Relaxed structures from a DFT study of an Al dangling bond (backed by three N) near the interface of Si3N4 on the polar faces of Al0.25Ga0.75N

They can include metastable forms and reference structures, such as a clean host or a free molecule. Learned potentials proposed many of the starting structures, and made any amorphous part.

A reaction's end (Al20FGa55H22N146Si50), relaxed in r2SCAN:
294
Lattice="11.4786 0 0 -0.4415 11.4701 0 -0.3003 -0.2072 23.7841" pbc="T T T"
H 7.276 10.323 0.015
N 10.197 1.204 0.474
N 0.042 6.633 0.538
N 9.174 4.41 0.678
N 6.99 1.984 0.78
N 3.831 2.719 0.832
N 0.749 3.525 0.837
N 6.09 5.03 0.765
N 2.126 8.901 0.834
N 10.563 9.684 0.813
N 4.303 11.083 0.775
N 1.636 0.421 0.941
N 3.102 5.808 0.941
N 8.304 7.374 0.914
N 5.243 8.045 0.903
N 7.468 10.427 1.001
Ga 8.742 2.501 1.238
Ga 10.141 7.86 1.324
Al 9.25 10.972 1.306
Ga 6.536 0.281 1.417
Ga 3.36 0.898 1.433
Al 0.405 1.682 1.351
Ga 5.687 3.192 1.392
Ga 10.951 4.875 1.396
Ga 7.835 5.575 1.44
Al 4.764 6.272 1.444
Ga 1.792 7.052 1.368
Al 0.841 10.191 1.405
Ga 2.579 4.101 1.452
Ga 6.987 8.635 1.534
Ga 3.902 9.334 1.489
N 8.791 2.519 3.248
N 9.23 10.941 3.225
N 0.36 1.759 3.267
N 10.967 4.849 3.308
N 10.105 7.845 3.284
N 0.864 10.08 3.317
N 6.528 0.21 3.365
N 3.492 0.959 3.38
N 5.662 3.325 3.351
N 2.577 4.06 3.401
N 7.826 5.551 3.363
N 4.825 6.332 3.366
N 1.737 7.116 3.367
N 6.949 8.616 3.442
N 3.898 9.324 3.415
Ga 1.686 0.449 3.914
Ga 10.099 1.246 3.935
Ga 6.997 2.018 3.922
Ga 9.204 4.291 3.945
Al 3.043 5.832 3.92
Ga 10.55 9.652 3.921
Ga 3.903 2.759 3.984
Ga 0.806 3.522 3.962
Al 6.089 5.061 3.968
Ga -0.031 6.613 3.986
Ga 8.335 7.347 3.968
Al 5.218 8.082 4.006
Al 2.139 8.859 3.99
Ga 7.457 10.438 3.959
Ga 4.345 11.147 4.027
N 3.001 5.847 5.847
N 1.697 0.464 5.89
N 10.1 1.232 5.889
N 6.988 1.963 5.893
N 3.897 2.756 5.928
N 0.778 3.548 5.919
N 9.256 4.306 5.895
N 6.109 5.047 5.854
N -0.028 6.561 5.938
N 8.34 7.365 5.905
N 5.194 8.133 5.885
N 2.167 8.856 5.892
N 10.541 9.654 5.872
N 7.425 10.459 5.91
N 4.372 11.134 5.981
Al 6.553 0.218 6.521
Ga 8.761 2.506 6.501
Ga 5.672 3.264 6.529
Ga 2.571 4.056 6.523
Al 10.986 4.806 6.52
Ga 7.877 5.563 6.491
Ga 4.777 6.324 6.512
Al 1.724 7.1 6.488
Ga 10.117 7.878 6.527
Ga 6.98 8.647 6.495
Al 3.896 9.368 6.516
Ga 0.835 10.148 6.544
Ga 9.215 10.917 6.528
Ga 3.457 0.97 6.558
Ga 0.389 1.742 6.554
N 6.546 0.22 8.425
N 8.753 2.512 8.439
N 10.998 4.793 8.418
N 7.831 5.56 8.425
N 1.73 7.102 8.378
N 6.95 8.628 8.438
N 3.927 9.332 8.406
N 3.431 1.009 8.527
N 0.423 1.702 8.531
N 5.633 3.29 8.489
N 2.611 4.012 8.49
N 4.831 6.321 8.471
N 10.113 7.916 8.469
N 0.853 10.195 8.518
N 9.219 10.913 8.475
Ga 9.201 4.317 9.024
Al 6.113 5.04 9.045
Ga -0.035 6.607 9.027
Ga 8.32 7.365 9.011
Al 5.229 8.095 9.025
Ga 4.323 11.134 9.045
Ga 10.077 1.238 9.081
Ga 6.982 2.003 9.09
Al 3.904 2.768 9.103
Ga 0.842 3.519 9.138
Ga 3.025 5.824 9.087
Ga 2.16 8.862 9.112
Ga 7.439 10.409 9.072
Al 1.728 0.453 9.16
Ga 10.564 9.699 9.187
N 9.196 4.32 10.945
N 6.135 5.013 10.935
N -0.011 6.645 10.949
N 8.352 7.389 10.919
N 5.22 8.096 10.911
N 10.055 1.302 11.008
N 3.908 2.781 11.014
N 2.97 5.855 11.033
N 7.451 10.41 11.027
N 4.282 11.047 10.989
N 1.715 0.458 11.097
N 7.039 1.983 11.061
N 2.188 8.815 11.08
N 0.814 3.482 11.158
N 10.568 9.767 11.206
Ga 10.964 4.872 11.531
Ga 6.492 0.157 11.583
Ga 3.525 0.974 11.643
Al 0.336 1.681 11.594
Al 8.788 2.585 11.571
Ga 5.688 3.25 11.649
Ga 7.865 5.63 11.58
Ga 4.794 6.285 11.554
Ga 10.104 7.91 11.603
Ga 6.993 8.605 11.563
Al 3.939 9.271 11.61
Al 1.673 7.082 11.679
Ga 2.604 4.088 11.788
Ga 9.138 11.041 11.765
Ga 0.948 10.118 11.876
F -0.021 1.22 13.207
H 2.28 2.233 13.231
H 4.084 1.155 13.283
N 6.106 -0.088 13.396
N 8.946 2.952 13.377
N 5.021 6.13 13.447
N 6.986 8.294 13.449
N 10.793 5.209 13.455
N 8.078 5.78 13.492
N 1.391 7.17 13.548
N 9.994 7.827 13.496
H 1.948 1.65 13.557
N 4.058 8.704 13.555
N 5.579 3.18 13.702
N 2.95 4.339 13.666
N 9.013 -0.007 13.795
N 1.577 9.852 13.82
H -0.02 4.539 13.876
Si 9.144 4.57 13.932
H 4.269 9.641 13.94
H 6.545 3.406 13.96
Si 8.397 7.424 14.006
Si 5.493 7.635 14.042
Si -0.214 6.85 14.119
Si 4.564 4.679 14.204
Si 5.507 1.282 14.342
H 0.414 2.634 14.341
Si 2.386 8.356 14.318
H 9.326 10.982 14.336
Si 6.952 11.173 14.481
Si 8.809 1.72 14.551
N 0.539 3.391 15.008
N 7.211 1.378 15.081
Si 2.167 3.911 15.12
Si 0.877 10.599 15.122
N 1.508 0.796 15.413
N 10.653 10.639 15.546
N 9.191 4.329 15.6
N 3.356 2.727 15.689
N 8.463 7.859 15.716
N 4.63 0.431 15.753
N 10.062 1.838 15.779
N 5.687 7.657 15.755
N 6.589 10.177 15.796
N 4.703 4.834 15.939
N -0.386 6.796 15.872
Si 10.595 3.456 16.033
N 2.806 8.049 16.005
Si -0.134 0.802 16.142
Si 3.017 1.168 16.157
H 9.03 5.124 16.204
N 1.943 5.253 16.254
Si 7.034 8.59 16.299
Si 4.369 7.928 16.748
Si 4.532 3.335 16.818
Si 9.801 7.587 16.753
N 1.273 10.01 16.757
Si 5.259 10.861 16.769
H 6.39 2.03 16.886
Si 0.491 5.751 17.009
Si 3.442 5.39 17.054
Si -0.375 10.197 17.165
N 4.243 9.571 17.395
N 11.061 4.21 17.471
Si 2.506 9.163 17.456
N 5.684 2.347 17.559
H 6.805 6.048 17.694
N 2.596 1.347 17.803
N 10.291 8.915 17.805
N -0.157 0.316 17.87
N 9.393 6.436 17.945
N 6.851 0.119 18.028
N 3.494 3.995 18.044
N 4.051 6.699 17.952
N 7.082 8.763 18.013
H 2.018 0.62 18.196
N 0.6 6.745 18.446
H 8.748 2.137 18.489
Si 7.923 5.994 18.65
Si 7.366 10.358 18.735
Si 2.665 2.734 18.795
Si 10.054 3.885 18.912
Si 5.917 1.276 18.998
N 9.632 2.205 18.989
N 8.349 4.429 19.196
Si 10.561 6.512 19.229
N 2.103 8.847 19.195
Si 10.351 0.684 19.285
N 8.97 10.669 19.371
Si 10.103 9.295 19.506
Si 6.496 8.124 19.576
Si 4.269 6.28 19.675
N 4.974 -0.055 19.81
N 1.284 3.028 19.819
Si 1.601 7.267 19.797
N 10.921 4.978 19.937
N 3.79 2.314 19.997
N 5.419 4.907 20.018
N 2.56 5.857 20.128
N 7.494 6.862 20.106
N 4.888 7.924 20.128
N 6.389 2.481 20.219
N 9.897 7.769 20.179
N 6.632 9.755 20.175
Si 7.104 4.046 20.291
N 2.136 0.319 20.369
Si 1.713 10.064 20.438
Si 1.117 4.653 20.468
N -0.033 9.888 20.46
Si 4.887 3.376 20.61
Si 3.769 0.748 20.651
Si 4.777 9.741 20.656
Si 1.122 1.598 20.908
N 10.982 0.936 21.002
H -0.391 10.704 20.973
Si 8.689 7.374 21.326
N 0.704 7.37 21.419
H 0.164 8.235 21.378
N 3.135 9.879 21.532
Si 7.256 10.096 21.771
N 8.363 0.286 22.017
N 7.346 4.319 22.032
N 0.771 4.831 22.184
N 9.543 6.031 22.22
N 8.202 8.749 22.178
N 4.069 0.945 22.331
N 4.508 3.651 22.27
N 5.527 10.151 22.263
H 7.559 0.83 22.353
Si 9.803 1.259 22.373
N 1.664 2.299 22.394
N 10.105 3.038 22.378
H 5.475 6.145 22.393
Si -0.165 6.244 22.501
Si 8.955 4.406 22.686
Si 5.764 4.754 22.794
Si 4.046 10.831 22.809
Si 3.42 2.417 22.894
Si 0.367 3.352 22.897
H 1.902 8.673 23.596
H 10.211 9.454 23.573
H 7.946 7.326 23.687
H 4.972 7.898 23.666

A reaction's end (Al20FGa55H22N146Si50), relaxed in r2SCAN:
294
Lattice="11.4786 0 0 -0.4415 11.4701 0 -0.3003 -0.2072 23.7841" pbc="T T T"
H 7.293 10.311 0.01
N 10.207 1.207 0.469
N 0.049 6.638 0.538
N 9.179 4.414 0.678
N 7 1.984 0.764
N 3.842 2.721 0.834
N 0.758 3.529 0.838
N 6.098 5.03 0.766
N 2.141 8.901 0.821
N 10.575 9.684 0.803
N 4.312 11.087 0.773
N 1.649 0.42 0.925
N 3.116 5.807 0.925
N 8.312 7.373 0.911
N 5.255 8.045 0.894
N 7.48 10.426 0.994
Ga 8.746 2.504 1.242
Al 0.419 1.682 1.345
Ga 10.149 7.862 1.323
Al 9.262 10.969 1.302
Ga 6.55 0.282 1.413
Ga 3.37 0.898 1.433
Ga 5.701 3.19 1.394
Ga 10.958 4.876 1.396
Ga 7.842 5.576 1.443
Al 4.774 6.273 1.444
Ga 1.807 7.051 1.359
Al 0.855 10.19 1.394
Ga 2.591 4.105 1.454
Ga 6.996 8.636 1.531
Ga 3.916 9.333 1.483
N 8.804 2.512 3.24
N 9.245 10.936 3.214
N 0.376 1.753 3.255
N 5.681 3.318 3.348
N 10.979 4.841 3.301
N 1.757 7.108 3.35
N 10.118 7.837 3.276
N 0.882 10.073 3.302
N 6.545 0.206 3.356
N 3.511 0.952 3.372
N 2.595 4.056 3.396
N 7.838 5.543 3.359
N 4.842 6.327 3.361
N 6.963 8.612 3.434
N 3.919 9.318 3.404
Ga 1.704 0.443 3.903
Ga 10.116 1.24 3.926
Ga 7.013 2.008 3.929
Ga 9.216 4.284 3.942
Al 3.062 5.828 3.918
Ga 10.566 9.646 3.909
Ga 3.922 2.751 3.98
Ga 0.823 3.515 3.954
Al 6.103 5.053 3.969
Ga -0.01 6.604 3.97
Ga 8.343 7.34 3.962
Al 5.236 8.076 4.007
Al 2.161 8.85 3.976
Ga 7.472 10.431 3.955
Ga 4.366 11.14 4.026
N 3.027 5.838 5.838
N 1.723 0.456 5.867
N 10.12 1.223 5.872
N 7.009 1.947 5.895
N 3.922 2.742 5.918
N 0.801 3.536 5.905
N 9.272 4.291 5.885
N 6.126 5.033 5.852
N 0.002 6.542 5.911
N 8.346 7.348 5.89
N 5.219 8.123 5.885
N 2.199 8.838 5.87
N 10.56 9.637 5.853
N 7.444 10.448 5.9
N 4.4 11.12 5.976
Al 6.579 0.201 6.535
Ga 0.41 1.727 6.536
Ga 8.783 2.491 6.503
Ga 5.694 3.249 6.533
Ga 2.598 4.045 6.507
Al 11.003 4.792 6.502
Ga 7.894 5.546 6.49
Ga 4.801 6.316 6.515
Al 1.747 7.087 6.477
Ga 10.132 7.845 6.484
Ga 7.004 8.642 6.504
Al 3.921 9.357 6.519
Ga 0.868 10.133 6.503
Ga 9.233 10.907 6.515
Ga 3.484 0.954 6.55
N 6.585 0.198 8.442
N 8.781 2.488 8.439
N 11.011 4.772 8.393
N 7.85 5.532 8.424
N 1.755 7.084 8.366
N 10.123 7.848 8.402
N 6.982 8.627 8.449
N 3.957 9.321 8.408
N 0.899 10.173 8.45
N 3.464 0.987 8.511
N 0.453 1.688 8.504
N 5.66 3.27 8.491
N 2.648 4.002 8.464
N 4.859 6.312 8.473
N 9.252 10.898 8.452
Ga 9.224 4.291 9.028
Al 6.132 5.021 9.047
Ga -0.012 6.58 9.005
Ga 8.34 7.341 8.998
Al 5.26 8.089 9.031
Al 1.754 0.424 9.115
Ga 10.112 1.216 9.082
Ga 7.013 1.983 9.101
Al 3.925 2.745 9.092
Ga 0.873 3.518 9.087
Ga 3.051 5.809 9.082
Ga 2.183 8.849 9.102
Ga 10.607 9.627 9.062
Ga 7.494 10.404 9.123
Ga 4.358 11.123 9.069
N 6.146 4.994 10.943
N 0.019 6.595 10.93
N 8.358 7.356 10.907
N 5.25 8.095 10.918
N 1.713 0.426 11.033
N 10.115 1.303 11.014
N 3.918 2.752 10.996
N 9.214 4.289 10.957
N 2.997 5.837 11.032
N 10.645 9.596 10.963
N 4.325 11.046 11.014
N 7.068 1.975 11.075
N 0.856 3.502 11.074
N 2.209 8.803 11.074
N 7.557 10.425 11.101
Al 0.401 1.71 11.484
Ga 10.99 4.842 11.513
Ga 4.814 6.279 11.547
Ga 10.127 7.859 11.544
Ga 6.547 0.155 11.636
Al 8.822 2.546 11.602
Ga 5.688 3.221 11.617
Ga 7.881 5.607 11.575
Ga 7.035 8.614 11.563
Al 3.952 9.268 11.596
Ga 3.497 0.942 11.677
Al 1.693 7.066 11.662
Ga 2.622 4.053 11.764
Ga 0.882 10.097 11.81
Ga 9.412 10.962 11.775
H 10.554 10.967 12.933
F 0.429 1.703 13.185
H 3.633 1.12 13.275
N 8.922 2.96 13.419
N 10.797 5.21 13.45
N 6.043 0.07 13.459
N 8.081 5.794 13.495
N 4.994 6.127 13.455
N 1.405 7.153 13.544
N 10.002 7.835 13.461
N 6.979 8.291 13.452
N 4.059 8.709 13.562
N 5.529 3.176 13.712
N 2.918 4.284 13.666
N 1.552 9.825 13.827
H 6.5 3.418 13.945
H -0.008 4.57 13.882
Si 9.143 4.585 13.938
H 4.263 9.648 13.947
N 8.882 0.119 13.978
Si 8.405 7.443 13.992
Si 5.491 7.634 14.04
Si -0.212 6.862 14.1
Si 4.527 4.679 14.201
H 0.341 2.817 14.302
Si 2.386 8.353 14.311
H 9.219 11.033 14.336
H 1.477 1.297 14.464
Si 5.543 1.403 14.464
Si 8.745 1.772 14.635
Si 6.875 11.266 14.569
N 0.526 3.437 15.087
Si 2.153 3.943 15.143
Si 0.837 10.55 15.113
N 7.141 1.489 15.226
N 1.518 0.812 15.36
N 9.184 4.372 15.616
N 10.649 10.663 15.607
N 3.331 2.732 15.722
N 8.469 7.904 15.709
N 4.622 0.457 15.811
N 10.028 1.896 15.839
N 5.68 7.669 15.76
N 6.53 10.197 15.819
N 4.676 4.841 15.941
N -0.386 6.828 15.867
N 2.791 8.085 16.021
Si 10.581 3.511 16.077
Si 11.234 0.811 16.212
Si 3.057 1.171 16.211
H 9.01 5.176 16.203
N 1.942 5.293 16.266
Si 7.026 8.614 16.293
Si 4.516 3.36 16.846
Si 9.803 7.622 16.752
Si 4.364 7.945 16.756
N 1.314 10.13 16.772
Si 5.245 10.872 16.819
H 6.382 2.077 16.918
Si 0.486 5.788 17.016
Si 3.435 5.416 17.066
Si -0.339 10.23 17.219
N 4.237 9.581 17.426
N 11.053 4.254 17.507
Si 2.509 9.192 17.46
N 5.665 2.378 17.593
H 6.805 6.068 17.695
N 2.541 1.37 17.811
N 10.328 8.937 17.825
N -0.161 0.351 17.905
N 9.39 6.476 17.949
N 6.848 0.142 18.05
N 4.053 6.719 17.96
N 7.086 8.786 18.013
N 3.469 4.022 18.058
H 2.074 0.613 18.284
H 8.733 2.17 18.538
N 0.598 6.771 18.455
Si 7.922 6.019 18.651
Si 7.365 10.378 18.744
Si 2.647 2.762 18.809
Si 10.05 3.916 18.941
Si 5.91 1.3 19.018
N 9.628 2.233 19.016
N 8.345 4.455 19.201
Si 10.558 6.54 19.235
N 2.086 8.875 19.191
Si 10.336 0.713 19.329
N 8.97 10.69 19.379
Si 10.102 9.315 19.525
Si 6.495 8.144 19.577
Si 4.268 6.3 19.685
N 4.965 -0.04 19.809
N 1.273 3.05 19.833
Si 1.596 7.29 19.804
N 3.789 2.326 19.989
N 5.414 4.924 20.019
N 10.917 5.012 19.958
N 2.558 5.882 20.136
N 7.49 6.881 20.109
N 4.887 7.944 20.131
N 6.388 2.502 20.233
N 9.892 7.79 20.19
N 6.631 9.773 20.178
Si 7.1 4.071 20.299
N 2.131 0.337 20.37
Si 1.711 10.081 20.45
Si 1.114 4.679 20.482
N -0.035 9.909 20.475
Si 4.883 3.392 20.613
Si 3.765 0.763 20.657
Si 4.775 9.756 20.66
Si 1.12 1.616 20.922
N 10.983 0.949 21.02
H -0.392 10.72 20.996
Si 8.684 7.39 21.335
N 0.703 7.388 21.424
H 0.16 8.251 21.389
N 3.131 9.894 21.533
Si 7.253 10.116 21.776
N 8.36 0.306 22.016
N 7.346 4.339 22.035
N 0.774 4.847 22.193
N 9.54 6.048 22.226
N 8.199 8.769 22.179
N 4.069 0.957 22.332
N 4.505 3.665 22.27
N 5.524 10.168 22.259
H 7.558 0.848 22.362
Si 9.801 1.274 22.394
N 1.669 2.315 22.399
N 10.109 3.053 22.379
H 5.471 6.153 22.397
Si -0.166 6.258 22.509
Si 8.956 4.419 22.692
Si 5.764 4.763 22.802
Si 4.047 10.844 22.814
Si 3.425 2.429 22.902
Si 0.371 3.367 22.903
H 1.919 8.671 23.584
H 10.22 9.453 23.563
H 7.952 7.316 23.685
H 4.983 7.891 23.658

A reaction's end (Al20FGa55H22N146Si50), relaxed in r2SCAN:
294
Lattice="11.4786 0 0 -0.4415 11.4701 0 -0.3003 -0.2072 23.7841" pbc="T T T"
H 7.286 10.316 0.015
N 10.198 1.202 0.471
N 0.043 6.635 0.535
N 9.172 4.41 0.677
N 6.992 1.982 0.769
N 3.834 2.718 0.83
N 0.75 3.525 0.835
N 6.09 5.028 0.761
N 2.13 8.901 0.831
N 10.566 9.684 0.812
N 4.305 11.083 0.773
N 1.639 0.419 0.931
N 3.105 5.808 0.928
N 8.306 7.373 0.915
N 5.248 8.045 0.902
N 7.472 10.426 1
Ga 8.739 2.502 1.245
Ga 10.142 7.861 1.329
Al 9.254 10.969 1.311
Ga 6.541 0.281 1.42
Ga 3.361 0.897 1.436
Al 0.41 1.681 1.351
Ga 5.692 3.189 1.396
Ga 10.951 4.875 1.397
Ga 7.835 5.575 1.443
Al 4.765 6.272 1.445
Ga 1.796 7.051 1.368
Al 0.844 10.191 1.405
Ga 2.583 4.104 1.453
Ga 6.989 8.635 1.54
Ga 3.906 9.332 1.491
N 8.795 2.517 3.245
N 9.235 10.94 3.224
N 0.366 1.757 3.262
N 10.969 4.848 3.305
N 10.109 7.845 3.285
N 0.869 10.078 3.313
N 6.536 0.21 3.365
N 3.499 0.957 3.377
N 5.67 3.323 3.35
N 2.583 4.06 3.396
N 7.829 5.549 3.363
N 4.83 6.331 3.364
N 1.744 7.114 3.361
N 6.954 8.617 3.445
N 3.905 9.323 3.413
Ga 1.692 0.447 3.916
Ga 10.105 1.245 3.937
Ga 7.005 2.016 3.934
Ga 9.207 4.288 3.949
Al 3.049 5.832 3.924
Ga 10.555 9.653 3.926
Ga 3.91 2.757 3.984
Ga 0.812 3.52 3.961
Al 6.093 5.059 3.972
Ga -0.025 6.612 3.985
Ga 8.338 7.346 3.973
Al 5.224 8.08 4.011
Al 2.145 8.858 3.99
Ga 7.464 10.437 3.968
Ga 4.353 11.146 4.031
N 3.009 5.846 5.845
N 1.707 0.462 5.882
N 10.108 1.232 5.884
N 7 1.96 5.901
N 3.907 2.755 5.922
N 0.785 3.547 5.91
N 9.261 4.301 5.895
N 6.115 5.045 5.855
N -0.019 6.56 5.931
N 8.343 7.362 5.905
N 5.203 8.132 5.889
N 2.177 8.852 5.888
N 10.546 9.655 5.874
N 7.437 10.459 5.916
N 4.384 11.13 5.98
Al 6.563 0.214 6.533
Ga 8.776 2.499 6.519
Ga 5.681 3.261 6.535
Ga 2.579 4.053 6.522
Al 10.992 4.804 6.516
Ga 7.883 5.559 6.495
Ga 4.783 6.323 6.519
Al 1.732 7.097 6.49
Ga 10.123 7.873 6.523
Ga 6.989 8.648 6.505
Al 3.904 9.367 6.522
Ga 0.845 10.146 6.541
Ga 9.226 10.925 6.545
Ga 3.468 0.967 6.555
Ga 0.397 1.739 6.551
N 6.56 0.216 8.436
N 10.999 4.793 8.405
N 7.837 5.556 8.428
N 1.738 7.097 8.378
N 6.961 8.634 8.448
N 3.936 9.331 8.41
N 3.448 1.006 8.513
N 0.442 1.699 8.508
N 8.779 2.501 8.46
N 5.647 3.285 8.493
N 2.624 4.008 8.478
N 4.838 6.32 8.476
N 10.116 7.904 8.457
N 0.865 10.19 8.504
N 9.236 10.931 8.492
Ga 9.212 4.315 9.027
Al 6.119 5.037 9.048
Ga -0.028 6.6 9.021
Ga 8.327 7.362 9.011
Al 5.238 8.096 9.031
Al 1.741 0.454 9.149
Ga 10.13 1.25 9.137
Ga 7.001 1.999 9.097
Al 3.911 2.762 9.099
Ga 0.848 3.512 9.133
Ga 3.029 5.813 9.093
Ga 2.165 8.86 9.115
Ga 7.461 10.416 9.095
Ga 4.331 11.136 9.054
Ga 10.575 9.686 9.168
N 6.137 5.009 10.94
N -0.007 6.637 10.946
N 8.349 7.383 10.92
N 5.227 8.094 10.919
N 3.915 2.769 11.008
N 9.198 4.322 10.952
N 2.973 5.833 11.041
N 4.299 11.048 10.997
N 1.76 0.429 11.053
N 10.131 1.333 11.08
N 7.06 1.983 11.073
N 0.812 3.487 11.098
N 2.191 8.805 11.084
N 7.486 10.421 11.057
N 10.574 9.722 11.15
Ga 10.983 4.855 11.509
Ga 4.788 6.276 11.549
Ga 6.508 0.157 11.587
Al 8.818 2.582 11.574
Ga 5.688 3.241 11.628
Ga 7.868 5.627 11.575
Ga 10.109 7.897 11.583
Ga 7.004 8.614 11.563
Al 3.938 9.27 11.601
Ga 3.516 0.969 11.657
Al 1.679 7.069 11.671
Al 0.455 1.627 11.793
Ga 2.574 4.039 11.787
Ga 0.918 10.131 11.85
Ga 9.228 11.049 11.78
F -0.028 0.227 13.025
H 1.294 2.114 13.13
H 3.913 1.177 13.312
N 6.056 -0.051 13.404
N 8.959 2.948 13.39
N 10.791 5.211 13.45
N 8.078 5.785 13.494
N 5.007 6.119 13.451
N 9.996 7.835 13.49
N 6.979 8.292 13.455
N 1.398 7.146 13.552
N 4.055 8.692 13.562
N 5.548 3.165 13.703
N 2.928 4.304 13.668
N 8.949 0.012 13.828
N 1.568 9.813 13.819
H -0.011 4.565 13.87
Si 9.145 4.576 13.929
H 4.262 9.632 13.944
H 6.512 3.395 13.966
Si 8.399 7.429 14.001
Si 5.489 7.624 14.039
Si -0.216 6.851 14.109
H 0.406 2.79 14.241
Si 4.537 4.669 14.194
Si 2.387 8.338 14.313
H 9.256 10.981 14.335
H 1.471 1.311 14.395
Si 5.486 1.313 14.354
Si 6.901 11.189 14.488
Si 8.757 1.724 14.555
N 7.165 1.4 15.104
N 0.517 3.404 15.054
Si 2.151 3.921 15.126
Si 0.827 10.55 15.082
N 1.497 0.81 15.312
N 9.171 4.34 15.603
N 10.642 10.628 15.592
N 3.322 2.711 15.702
N 8.465 7.874 15.716
N 4.619 0.423 15.768
N 10.02 1.847 15.777
N 5.678 7.654 15.758
N 6.565 10.179 15.797
N 4.681 4.821 15.934
N -0.389 6.803 15.87
Si 10.568 3.469 16.045
N 2.786 8.067 16.021
Si 11.234 0.784 16.18
Si 3.047 1.147 16.177
H 9.013 5.143 16.196
N 1.937 5.261 16.262
Si 7.026 8.591 16.293
N 1.318 10.131 16.747
Si 4.513 3.332 16.82
Si 9.804 7.599 16.753
Si 4.361 7.927 16.754
Si 5.259 10.858 16.783
H 6.375 2.035 16.885
Si 0.482 5.756 17.009
Si 3.435 5.391 17.057
Si -0.335 10.21 17.203
Si 2.511 9.191 17.442
N 4.244 9.571 17.404
N 11.043 4.214 17.481
N 5.665 2.343 17.559
H 6.802 6.054 17.691
N 2.545 1.343 17.786
N 10.336 8.916 17.819
N -0.169 0.335 17.88
N 9.389 6.452 17.947
N 6.848 0.125 18.031
N 3.476 3.993 18.044
N 4.051 6.696 17.952
N 7.082 8.769 18.01
H 2.088 0.583 18.263
N 0.595 6.742 18.448
H 8.715 2.146 18.537
Si 7.918 6.001 18.648
Si 7.363 10.361 18.736
Si 2.648 2.735 18.79
Si 10.043 3.893 18.921
Si 5.904 1.28 19
N 9.62 2.211 18.996
N 8.341 4.436 19.195
Si 10.556 6.517 19.233
N 2.082 8.862 19.173
Si 10.335 0.694 19.312
N 8.97 10.672 19.367
Si 10.102 9.297 19.516
Si 6.493 8.129 19.574
Si 4.266 6.283 19.677
N 4.964 -0.059 19.801
N 1.278 3.031 19.821
Si 1.596 7.272 19.788
N 10.914 4.983 19.942
N 3.793 2.302 19.971
N 5.412 4.907 20.011
N 2.557 5.864 20.125
N 7.487 6.865 20.105
N 4.883 7.929 20.123
N 6.384 2.485 20.214
N 9.89 7.773 20.183
N 6.63 9.759 20.173
Si 7.096 4.053 20.292
N 2.129 0.323 20.359
Si 1.709 10.066 20.438
Si 1.112 4.659 20.471
N -0.037 9.895 20.464
Si 4.878 3.374 20.601
Si 3.764 0.744 20.65
Si 4.773 9.742 20.654
Si 1.117 1.601 20.913
N 10.978 0.937 21.008
H -0.394 10.704 20.988
Si 8.683 7.375 21.331
N 0.701 7.372 21.412
H 0.159 8.236 21.377
N 3.128 9.882 21.525
Si 7.25 10.101 21.773
N 8.358 0.29 22.014
N 7.341 4.322 22.03
N 0.769 4.833 22.183
N 9.539 6.033 22.219
N 8.196 8.753 22.176
N 4.063 0.945 22.326
N 4.5 3.649 22.259
N 5.52 10.153 22.256
H 7.555 0.832 22.359
Si 9.797 1.262 22.389
N 1.663 2.301 22.393
N 10.103 3.04 22.377
H 5.465 6.14 22.387
Si -0.167 6.247 22.504
Si 8.951 4.407 22.689
Si 5.758 4.751 22.795
Si 4.043 10.832 22.811
Si 3.418 2.417 22.897
Si 0.365 3.355 22.899
H 1.906 8.673 23.593
H 10.213 9.454 23.572
H 7.946 7.323 23.689
H 4.978 7.896 23.665
